Relaxed surfaces of RhPb15S32 (P1)

Miller indices refer to the conventional cell with roughly a = 10.4 Å, b = 10.4 Å, c = 11.5 Å, alpha = 112.3°, beta = 86.1°, gamma = 97.8°. A slab's termination, or an adsorbate's site, needn't be the most stable one. Unless it was free, the lattice is the bulk crystal's, which may come from another functional.

A (001) slab (15 Pb, 1 Rh and 32 S atoms, net moment 0.9 μB), relaxed in r2SCAN with the first 18 atoms held:
48
Lattice="10.4216 0 0 -1.424 10.3108 0 0 0 25.0379" pbc="T T F"
Pb 8.787 1.408 10.943
Pb 2.138 3.595 11.13
S 5.864 1.538 11.188
S 8.276 4.284 11.207
S -0.346 5.239 11.588
S 1.989 7.869 11.568
Pb 5.7 5.853 11.744
Pb -0.989 8.098 12.377
S 2.751 6.181 12.519
S 5.073 8.785 12.526
S 0.258 2.191 13.009
S 6.867 9.715 12.969
Pb 3.999 0.151 13.142
S 0.998 0.455 13.861
Pb 7.562 2.525 13.923
S 3.329 3.095 13.879
S 5.092 4.139 14.205
S 7.458 6.694 14.233
S 6.152 0.782 7.373
S 7.937 1.763 7.645
S -0.318 4.335 7.739
Pb 3.629 2.4 7.978
Pb 7.408 4.623 8.508
Rh 9.721 0.647 8.555
S 0.566 2.641 8.569
S 2.894 5.248 8.64
S 7.047 8.951 8.605
S 4.647 6.287 9.034
Pb 0.484 6.683 9.198
S -0.339 9.884 9.522
Pb 4.371 9.246 9.567
S 7.811 7.373 9.748
S 2.788 0.661 10.002
S 5.185 3.222 10.202
Pb 0.686 4.898 14.832
S 0.116 7.736 15.03
Pb 4.102 7.141 15.103
S 8.147 5.046 15.287
S 1.89 8.739 15.409
S 5.648 1.001 15.543
Pb 7.784 9.417 15.662
Pb 2.405 1.593 16.287
S 8.819 1.874 16.425
S 5.058 9.641 16.446
S 0.106 2.939 16.901
Pb 6.046 3.559 16.856
S 2.488 5.658 16.922
S 3.358 3.902 17.596

A (001) slab (15 Pb, 1 Rh and 32 S atoms, net moment 1 μB), relaxed in r2SCAN with the first 18 atoms held:
48
Lattice="10.4216 0 0 -1.424 10.3108 0 0 0 24.988" pbc="T T F"
S 0.998 0.455 10.827
S 3.329 3.095 10.845
Pb 7.562 2.525 10.889
S 5.092 4.139 11.171
S 7.458 6.694 11.199
Pb 0.697 4.884 11.661
Pb 4.405 7.034 12.049
S 0.118 7.717 12.096
S 8.22 5.032 12.183
S 1.893 8.707 12.497
S 5.635 1 12.555
Pb 8.08 9.247 12.739
Pb 2.594 1.408 13.341
S 8.789 1.948 13.529
S 5.012 9.644 13.508
S 0.135 2.976 13.874
S 2.493 5.694 13.853
Pb 6.324 3.757 14.103
S 5.026 3.35 7.401
Pb 8.642 1.373 7.753
S 5.923 1.685 8.246
Pb 2.234 3.713 8.372
S 8.297 4.177 8.36
S 1.937 7.857 8.638
S -0.386 5.238 8.741
Pb 5.88 5.626 8.823
Pb -0.752 8.02 9.438
S 5.101 8.782 9.538
S 2.759 6.209 9.596
S 0.173 2.088 9.854
S 6.808 9.911 9.855
Pb 2.841 10.303 10.067
S 3.198 4.016 14.824
S 5.608 6.535 14.928
S -0.87 10.114 15.145
S 7.361 7.598 15.285
Pb 2.496 8.252 15.468
Pb 7.863 0.511 15.877
S 3.706 0.935 16.019
Rh 9.131 6.521 16.229
S -0.13 8.531 16.289
S 5.458 1.966 16.436
S 7.811 4.604 16.42
Pb 0.927 2.741 16.542
Pb 4.693 4.863 17.055
S 0.438 5.455 17.193
S 8.66 2.898 17.266
S 2.215 6.408 17.639

A (1-10) slab (30 Pb, 2 Rh and 64 S atoms, net moment 1.2 μB), relaxed in r2SCAN with the first 39 atoms held:
96
Lattice="11.5545 0 0 3.2355 13.2966 0 0 0 29.2554" pbc="T T F"
Pb 9.814 1.821 11.501
Pb 3.947 1.963 11.459
Pb 13.13 10.845 12.33
Pb 7.205 10.938 12.461
S 7.618 0.018 12.571
S 10.01 9.758 12.577
S 5.115 13.221 12.714
S 4.319 9.795 12.759
S 9.289 4.355 13.187
Pb 1.654 6.591 13.167
S 10.13 7.77 13.152
S 3.502 4.298 13.273
Pb 7.098 6.689 13.35
S 4.375 7.788 13.277
Pb 7.191 2.463 14.288
Pb 1.465 2.46 14.361
S 10.047 1.374 14.531
S 10.854 4.768 14.497
S 5.057 4.727 14.574
S 4.321 1.265 14.682
Pb 10.879 11.431 14.824
S 12.627 9.117 15.055
S 13.469 12.69 15.098
S 6.826 9.321 15.161
S 7.571 12.548 15.173
Pb 4.766 11.538 15.398
Pb 10.496 7.275 16.103
Pb 4.642 7.275 16.185
S 1.753 6.173 16.423
S 7.51 6.203 16.407
S 2.563 9.6 16.41
S 8.374 9.643 16.509
Rh 9.099 11.85 16.773
S 6.679 0.739 16.933
S 1.786 4.162 16.934
S 7.61 4.187 16.924
S 1.02 0.766 17.024
Pb 10.466 3.121 17.055
Pb 4.726 2.909 17.155
Pb 7.191 5.887 7.225
S 3.521 8.442 7.284
S 8.39 3.396 7.7
S 2.734 3.295 7.799
S 3.577 6.524 7.86
Pb 12.371 5.482 8.017
S 9.346 7.167 7.982
Pb 1 1.232 8.878
Pb 6.767 1.31 8.87
S 10.049 3.588 8.916
S 4.364 3.611 9.032
S 3.496 0.103 9.079
S 9.297 0.134 9.12
Rh 5.185 5.778 9.256
S 5.94 7.957 9.497
Pb 9.643 9.674 9.493
S 11.871 7.933 9.62
Pb 3.951 9.996 9.613
S 6.695 11.403 9.614
S 12.436 11.412 9.561
Pb 9.676 5.99 10.509
S 12.552 4.936 10.729
S 6.741 5.046 10.783
S 7.415 8.317 10.897
S 13.447 8.366 10.891
S 1.081 2.924 11.203
S 6.798 3.021 11.206
S 9.277 12.948 11.29
S 3.57 12.926 11.36
Pb 13.67 12.266 18.207
S 8.222 1.127 18.259
S 2.558 1.225 18.333
S 4.922 11.032 18.373
S 10.651 11.205 18.392
S 4.376 5.616 18.676
S 10.057 5.691 18.673
S 10.772 9.178 18.8
Pb 2.275 7.773 18.974
Pb 7.918 8.27 19.02
S 5.12 9.056 18.955
Pb 7.732 3.805 19.729
Pb 1.957 3.754 19.791
S 10.932 2.561 19.95
S 5.933 6.019 19.967
S 11.643 6.055 19.956
S 5.132 2.604 20.059
S 11.12 0.584 20.493
Pb 5.553 12.629 20.542
S 5.098 0.624 20.615
S 13.305 10.456 20.591
Pb 10.739 12.712 20.846
S 7.572 10.329 20.87
Pb 11.677 8.465 21.648
S 2.531 7.093 21.687
Pb 4.76 8.487 21.834
S 3.338 10.817 21.864
S 9.256 10.721 21.979

A (10-1) slab (30 Pb, 2 Rh and 64 S atoms, net moment 1 μB), relaxed in r2SCAN with the first 42 atoms held:
96
Lattice="10.4087 0 0 4.5848 14.9995 0 0 0 29.3054" pbc="T T F"
S 6.179 8.066 11.819
S 10.143 4.538 11.875
S 3.812 10.739 11.931
Pb 3.575 6.381 12.074
S 7.936 6.986 12.072
Pb 7.254 4.188 12.597
S 2.857 3.417 12.662
S 11.594 14.72 12.706
S 4.618 2.341 12.928
Pb 10.763 1.705 13.005
S 10.958 6.082 12.992
Rh 9.635 7.952 13.355
Pb 8.585 14.379 13.409
S 4.321 13.646 13.554
S 8.327 9.84 13.667
S 7.802 1.28 13.823
Pb 12.252 11.983 13.845
S 6.097 12.602 13.848
Pb 5.454 9.514 14.421
S 11.387 8.971 14.521
S 5.125 5.32 14.563
S 2.722 7.865 14.743
S 9.168 11.425 14.705
Pb 2.044 4.965 15.328
S 1.998 0.517 15.441
S 8.258 4.261 15.406
Pb 5.865 2.641 15.606
S 10.009 3.191 15.722
S 5.902 6.893 15.668
Pb 9.416 0.115 16.146
S 9.704 14.417 16.231
S 3.386 10.805 16.373
S 2.674 2.169 16.486
S 11.486 13.413 16.558
Pb 7.209 12.775 16.664
Pb 10.766 10.332 17.059
S 6.496 9.803 17.31
S 10.6 6.07 17.366
S 4.152 12.414 17.453
Pb 4.012 8.073 17.624
S 8.272 8.778 17.611
Pb 7.715 5.891 17.803
S 11.001 13.03 7.331
S 3.936 12.027 8.044
S 7.897 8.172 8.245
Pb 8.241 12.487 8.157
S 11.945 14.643 8.235
Pb 12.019 10.711 8.3
S 5.577 10.843 8.492
S 11.064 7.051 8.975
Pb 5.183 8.012 8.983
S 4.802 3.534 9.172
S 8.645 9.851 9.208
S 2.435 6.09 9.387
Pb 8.702 5.707 9.526
Pb 2.135 3.3 9.898
S 6.312 13.847 9.979
S 7.953 2.576 10.11
Pb 5.756 0.928 10.214
S 5.559 5.162 10.226
S 9.732 1.54 10.322
Pb 13.741 13.72 10.349
S 9.365 12.755 10.669
S 3.167 9.11 10.827
S 11.228 11.864 10.865
S 2.425 0.414 11.143
Pb 10.669 8.955 11.088
Pb 6.678 11.184 11.238
S 7.527 1.361 18.161
S 3.277 5.122 18.295
Pb 4.6 1.252 18.429
Pb 11.157 3.404 18.537
S 5.093 4.153 18.537
S 11.355 7.658 18.458
S 8.695 11.842 19.165
S 0.169 0.366 19.314
S 8.182 2.958 19.307
Pb 12.198 13.517 19.48
S 6.504 14.301 19.644
S 11.885 10.683 19.84
Pb 5.584 11.101 19.8
S 5.635 7.048 19.975
S 3.24 9.646 20.14
Pb 9.162 8.811 20.313
S 9.505 13.297 20.41
Rh 3.687 0.278 20.745
S 8.761 5.993 20.694
Pb 2.481 6.385 20.731
S 2.423 2.25 20.978
S 6.423 8.673 20.998
S 10.497 4.915 21.065
Pb 6.003 4.272 21.153
Pb 9.615 1.881 21.458
S 5.494 1.291 21.732
S 7.242 0.228 21.892
S 3.317 3.871 21.932

A (011) slab (30 Pb, 2 Rh and 64 S atoms, net moment 1 μB), relaxed in r2SCAN with the first 36 atoms held:
96
Lattice="10.4216 0 0 -2.2294 18.1227 0 0 0 26.825" pbc="T T F"
S 6.867 4.36 11.214
Pb 4.405 0.949 11.34
S 3.728 9.064 11.272
S 0.118 1.472 11.781
Pb 2.575 4.861 11.794
S 1.006 15.005 11.772
S 3.244 12.307 11.981
S 0.263 16.926 12.008
Pb 0.714 8.83 12.198
Pb -1.09 12.848 12.453
S -0.426 4.683 12.553
S 1.893 2.036 12.688
S 6.852 9.341 12.667
S 9.255 6.588 12.888
Pb 8.08 2.329 13.203
S 6.39 12.642 13.288
S 3.434 17.049 13.344
S 8.651 9.888 13.537
S 5.577 14.542 13.502
Pb 6.138 6.319 13.824
Pb 4.276 10.292 14.026
S 5.012 2.197 14.058
S 1.905 6.805 14.124
S 5.184 17.723 14.226
S 4.211 4.105 14.271
Pb 2.52 14.241 14.395
Rh 6.922 16.203 14.451
S -1.788 14.664 14.721
Pb 0.614 18.118 14.728
S 1.327 10.1 14.844
S 3.668 7.456 15.003
Pb 1.17 3.971 15.146
S 0.565 12.024 15.072
S 8.213 17.83 15.523
S 7.365 4.296 15.616
S -0.069 15.306 15.685
S 7.642 4.298 7.465
S 4.711 8.74 7.496
S 6.929 6.222 7.585
Pb 4.885 15.948 7.632
S 4.133 11.99 8.015
S 6.579 9.434 8.1
S 0.84 16.52 8.142
Pb 5.684 2.209 8.186
Pb 4.021 6.196 8.361
Rh 8.295 7.875 8.437
S 3.338 13.844 8.471
S -0.318 6.379 8.593
S 2.755 1.728 8.93
Pb 2.41 9.958 8.859
S 2.691 17.123 8.856
S 2.026 3.658 9.168
Pb 0.424 13.946 9.16
S -0.854 9.472 9.501
S 6.545 14.211 9.511
Pb 9.547 3.794 9.695
S 1.332 6.966 9.722
S 8.813 11.378 9.704
S 5.846 17.416 9.841
Pb -1.353 17.66 9.804
S 7.395 1.232 10.195
Pb 5.987 11.343 10.216
S 5.08 3.93 10.279
S 8.305 14.773 10.46
Pb 7.335 7.206 10.815
S 4.4 7.13 10.974
S 1.479 11.709 11.068
Pb 4.22 15.188 11.062
Pb 7.866 11.828 15.672
S 9.614 1.595 15.793
Pb -0.803 7.674 15.798
S 6.791 7.547 16.399
S 3.667 12.147 16.358
S 9.133 4.871 16.529
Pb 6.465 1.164 16.646
S 6.118 9.503 16.608
Pb 4.601 5.066 16.99
S 3.062 15.443 16.967
Pb 5.916 15.537 16.979
S 2.273 1.91 17.066
S 2.325 17.364 17.177
Pb 2.733 9.16 17.271
S 5.462 12.633 17.276
S 1.866 5.221 17.699
Pb 1.014 13.009 17.683
S -1.195 9.87 17.798
S 4.056 2.505 17.945
S 1.073 7.103 18.008
Pb -0.878 16.961 18.042
Pb -0.11 2.741 18.316
S 8.589 13.029 18.408
S 0.601 10.432 18.669
S 5.513 17.768 18.717
Pb 6.93 10.797 18.987
S 7.949 14.904 18.993
S 9.647 0.18 19.319
